Relaxed structures: P6/mmm AlB2(0001) on Fd-3m ZnRh2O4(111)

8 cells of AlB2(0001) on 2 of ZnRh2O4(111), with [11-20] along [1-10]; the film is strained by +0.6% and +0.6% in the plane and +0.2% along its normal. The learned potential PET-MAD placed the film on the substrate, for up to three pairs of terminations. DFT then relaxed up to 6 Å on each side of the interface, with the rest of the substrate held and the rest of the film rigid, and the same atoms of each slab alone.

The interface (32 Al, 64 B, 80 O, 40 Rh and 20 Zn atoms), relaxed in r2SCAN+rVV10:
236
Lattice="-3.0072 5.2085 0 -9.0215 -5.2085 0 0 0 50.4" pbc="T T F"
Rh -3.06 5.176 6.688
Zn -8.978 -1.714 7.831
O -9.037 -3.63 7.949
O -10.666 -0.806 7.949
Zn -6.087 3.428 7.902
O -4.386 4.411 7.983
O -7.41 -0.807 8.073
O -4.621 -0.787 8.076
O -5.997 1.598 8.079
O -9.022 1.732 8.16
O -3.004 1.735 8.16
Rh -6.011 -1.728 9.149
Rh -10.523 0.867 9.154
Rh -7.507 0.865 9.151
Rh -4.516 0.862 9.159
Rh -1.513 0.866 9.171
Rh -3.011 3.463 9.168
O -7.411 -2.695 10.344
O -6.012 -0.001 10.283
O -9.046 0.136 10.344
O -1.628 2.533 10.345
O -3.01 5.205 10.277
O -4.623 -2.669 10.354
O -2.985 0.137 10.361
O -4.379 2.554 10.36
Zn -9.013 -1.734 11.024
Zn -6.02 3.466 11.021
Rh -9.018 1.737 11.615
Rh -3.01 1.734 11.626
Zn -6.014 0 12.237
Zn 0 0 12.237
O -7.402 -4.273 12.899
O -6.014 -1.87 12.899
O -7.634 0.935 12.899
O -4.395 0.935 12.899
O -1.62 0.935 12.899
O -3.007 3.338 12.899
O -9.021 -1.736 12.993
O -3.007 -1.736 12.993
Rh -7.518 -2.604 14.079
Rh -4.511 -2.604 14.079
Rh -9.021 0 14.079
Rh -3.007 0 14.079
Rh -4.511 2.604 14.079
Rh -1.504 2.604 14.079
O -6.014 -3.472 15.165
O -3.007 1.736 15.165
O -9.021 -3.338 15.259
O -10.409 -0.935 15.259
O -7.634 -0.935 15.259
O -4.395 -0.935 15.259
O -1.62 -0.935 15.259
O -6.014 1.87 15.259
Zn -6.014 0 15.92
Zn 0 0 15.92
Rh -9.021 -1.736 16.534
Rh -3.007 -1.736 16.534
Zn -6.014 -3.472 17.148
Zn -3.007 1.736 17.148
O -10.409 -2.537 17.809
O -7.634 -2.537 17.809
O -4.395 -2.537 17.809
O -9.021 -0.134 17.809
O -3.007 -0.134 17.809
O -4.627 2.671 17.809
O -6.014 0 17.904
O 0 0 17.904
Rh -9.021 -3.472 18.99
Rh -10.525 -0.868 18.99
Rh -7.518 -0.868 18.99
Rh -4.511 -0.868 18.99
Rh -1.504 -0.868 18.99
Rh -6.014 1.736 18.99
O -9.021 -1.736 20.075
O -3.007 -1.736 20.075
O -7.634 -4.407 20.17
O -6.014 -1.602 20.17
O -7.402 0.801 20.17
O -4.627 0.801 20.17
O -1.388 0.801 20.17
O -3.007 3.606 20.17
Zn -6.014 -3.472 20.831
Zn -3.007 1.736 20.831
Rh -6.014 0 21.445
Rh 0 0 21.445
Zn -9.021 -1.736 22.059
Zn -3.007 -1.736 22.059
O -9.021 -3.606 22.72
O -10.641 -0.801 22.72
O -7.402 -0.801 22.72
O -4.627 -0.801 22.72
O -1.388 -0.801 22.72
O -6.014 1.602 22.72
O -6.014 -3.472 22.815
O -3.007 1.736 22.815
Rh -7.518 -4.34 23.9
Rh -6.014 -1.736 23.9
Rh -7.518 0.868 23.9
Rh -4.511 0.868 23.9
Rh -1.504 0.868 23.9
Rh -3.007 3.472 23.9
O -6.014 0 24.986
O 0 0 24.986
O -7.402 -2.671 25.081
O -4.627 -2.671 25.081
O -9.021 0.134 25.081
O -3.007 0.134 25.081
O -4.395 2.537 25.081
O -1.62 2.537 25.081
Zn -9.019 -1.734 25.717
Zn -6.018 3.469 25.758
Rh -9.012 1.737 26.354
Rh -3.011 1.729 26.359
Zn -0.006 -0.002 26.888
Zn -6.01 -0.001 26.968
O -5.992 -1.874 27.635
O -10.424 0.901 27.614
O -4.387 0.926 27.646
O -1.623 0.9 27.638
O -7.623 0.951 27.628
O -2.996 3.362 27.644
O -9.013 -1.746 27.7
O -6.011 3.463 27.762
Rh -10.498 -2.623 28.808
Rh -7.521 -2.608 28.777
Rh -8.996 -0.032 28.798
Rh -4.5 2.593 28.826
Rh -3.016 -0.018 28.853
Rh -7.497 2.609 28.852
Zn -11.954 -0.049 29.595
O -9.015 -3.399 29.919
O -7.633 -0.977 29.883
O -9.036 1.725 29.855
O -2.971 1.739 29.902
O -10.358 -0.971 29.973
O -5.971 1.833 29.968
O -4.57 4.293 29.96
O -4.411 -0.935 30.072
Zn -6.124 -0.052 30.536
Al -6.421 -3.414 31.63
Al -2.854 1.806 31.823
Al -5.531 2.164 31.758
Al -9.108 -3.525 31.88
Al -10.338 -0.917 31.894
Al -1.382 -0.738 31.921
Rh -7.755 -1.45 32.042
Al -4.105 -0.845 31.953
Al -7.429 0.828 32.822
B -7.515 -2.635 33.99
B -3.005 -0.031 34.111
B -4.492 2.576 34.119
B -1.518 2.57 34.087
B -3.017 5.183 34.079
B -9.037 -3.512 34.165
B -10.538 -0.896 34.163
B -7.504 -0.912 34.169
B -4.506 -0.9 34.167
B -9.037 -0.047 34.181
B -9.001 1.696 34.152
B -5.981 1.712 34.164
B -3.002 1.705 34.16
B -7.506 2.582 34.221
B -4.508 4.308 34.17
B -5.99 -0.031 34.263
Al -9.026 -1.797 35.619
Al -6.022 -1.784 35.647
Al -10.554 0.843 35.607
Al -1.495 0.842 35.62
Al -2.998 3.447 35.618
Al -5.985 3.469 35.645
Al -4.467 0.849 35.651
Al -7.519 0.856 35.747
B -8.994 -3.479 37.323
B -10.499 -2.61 37.322
B -7.492 -2.61 37.322
B -10.497 -0.875 37.323
B -7.49 -0.875 37.323
B -4.483 -0.875 37.323
B -12.003 -0.006 37.322
B -8.996 -0.006 37.322
B -5.988 -0.006 37.322
B -2.981 -0.006 37.322
B -8.994 1.73 37.323
B -5.987 1.73 37.323
B -2.979 1.73 37.323
B -7.492 2.599 37.322
B -4.485 2.599 37.322
B -4.483 4.334 37.323
Al -8.995 -1.742 38.959
Al -5.988 -1.742 38.959
Al -10.498 0.862 38.959
Al -7.491 0.862 38.959
Al -4.484 0.862 38.959
Al -1.477 0.862 38.959
Al -5.988 3.466 38.959
Al -2.981 3.466 38.959
B -8.985 -3.479 40.558
B -10.49 -2.61 40.557
B -7.483 -2.61 40.557
B -10.489 -0.874 40.558
B -7.482 -0.874 40.558
B -4.474 -0.874 40.558
B -11.993 -0.006 40.557
B -8.986 -0.006 40.557
B -5.979 -0.006 40.557
B -2.972 -0.006 40.557
B -8.985 1.73 40.558
B -5.978 1.73 40.558
B -2.971 1.73 40.558
B -7.483 2.599 40.557
B -4.476 2.599 40.557
B -4.474 4.334 40.558
Al -8.982 -1.732 42.306
Al -5.975 -1.732 42.306
Al -10.486 0.873 42.306
Al -7.478 0.873 42.306
Al -4.471 0.873 42.306
Al -1.464 0.873 42.306
Al -5.975 3.477 42.306
Al -2.968 3.477 42.306
B -8.98 -3.467 43.806
B -10.485 -2.598 43.806
B -7.477 -2.598 43.806
B -10.484 -0.863 43.806
B -7.477 -0.863 43.806
B -4.47 -0.863 43.806
B -11.988 0.006 43.806
B -8.981 0.006 43.806
B -5.974 0.006 43.806
B -2.967 0.006 43.806
B -8.98 1.742 43.806
B -5.973 1.742 43.806
B -2.966 1.742 43.806
B -7.477 2.61 43.806
B -4.47 2.61 43.806
B -4.47 4.346 43.806

The strained slab of P6/mmm AlB2(0001) alone (32 Al and 64 B atoms), relaxed in r2SCAN+rVV10:
96
Lattice="-3.0072 5.2085 0 -9.0215 -5.2085 0 0 0 25.6" pbc="T T F"
Al -3.737 -0.556 6.927
Al -5.246 2.047 6.924
Al -8.676 -3.402 6.965
Al -10.186 -0.79 6.973
Al -2.476 1.911 6.996
Al -3.982 4.509 6.995
Al -6.109 -1.83 7.408
Al -7.609 0.754 7.399
B -7.518 -2.668 9.022
B -4.514 -0.933 9.045
B -9.022 -0.063 9.024
B -6.018 1.672 9.044
B -9.023 -3.536 9.123
B -10.527 -0.932 9.125
B -7.509 -0.926 9.072
B -6.018 -0.064 9.1
B -3.001 -0.058 9.063
B -9.011 1.679 9.066
B -3.002 1.677 9.126
B -7.52 2.539 9.097
B -4.504 2.546 9.06
B -1.502 2.544 9.06
B -4.506 4.281 9.126
B -3.005 5.148 9.057
Al -9.01 -1.793 10.573
Al -6.004 -1.796 10.627
Al -10.513 0.811 10.573
Al -7.508 0.809 10.627
Al -4.503 0.808 10.578
Al -1.496 0.807 10.59
Al -6.007 3.412 10.578
Al -3.001 3.412 10.59
B -9.003 -3.53 12.257
B -7.501 -2.661 12.257
B -10.507 -0.926 12.257
B -7.5 -0.926 12.257
B -4.492 -0.926 12.257
B -9.005 -0.057 12.257
B -5.998 -0.057 12.257
B -2.99 -0.057 12.257
B -9.003 1.679 12.257
B -5.996 1.679 12.257
B -2.989 1.679 12.257
B -7.501 2.548 12.257
B -4.494 2.548 12.257
B -1.487 2.548 12.257
B -4.492 4.283 12.257
B -2.99 5.152 12.257
Al -9.004 -1.793 13.893
Al -5.997 -1.793 13.893
Al -10.508 0.811 13.893
Al -7.501 0.811 13.893
Al -4.493 0.811 13.893
Al -1.486 0.811 13.893
Al -5.997 3.415 13.893
Al -2.99 3.415 13.893
B -8.994 -3.53 15.492
B -7.492 -2.661 15.492
B -10.498 -0.925 15.492
B -7.491 -0.925 15.492
B -4.484 -0.925 15.492
B -8.995 -0.057 15.492
B -5.988 -0.057 15.492
B -2.981 -0.057 15.492
B -8.994 1.679 15.492
B -5.987 1.679 15.492
B -2.98 1.679 15.492
B -7.492 2.548 15.492
B -4.485 2.548 15.492
B -1.478 2.548 15.492
B -4.484 4.283 15.492
B -2.981 5.152 15.492
Al -8.991 -1.783 17.24
Al -5.984 -1.783 17.24
Al -10.495 0.822 17.24
Al -7.488 0.822 17.24
Al -4.481 0.822 17.24
Al -1.473 0.822 17.24
Al -5.984 3.426 17.24
Al -2.977 3.426 17.24
B -8.99 -3.518 18.74
B -10.494 -2.65 18.74
B -7.487 -2.65 18.74
B -10.493 -0.914 18.74
B -7.486 -0.914 18.74
B -4.479 -0.914 18.74
B -11.997 -0.045 18.74
B -8.99 -0.045 18.74
B -5.983 -0.045 18.74
B -2.976 -0.045 18.74
B -8.99 1.691 18.74
B -5.983 1.691 18.74
B -2.975 1.691 18.74
B -7.487 2.559 18.74
B -4.479 2.559 18.74
B -4.479 4.295 18.74
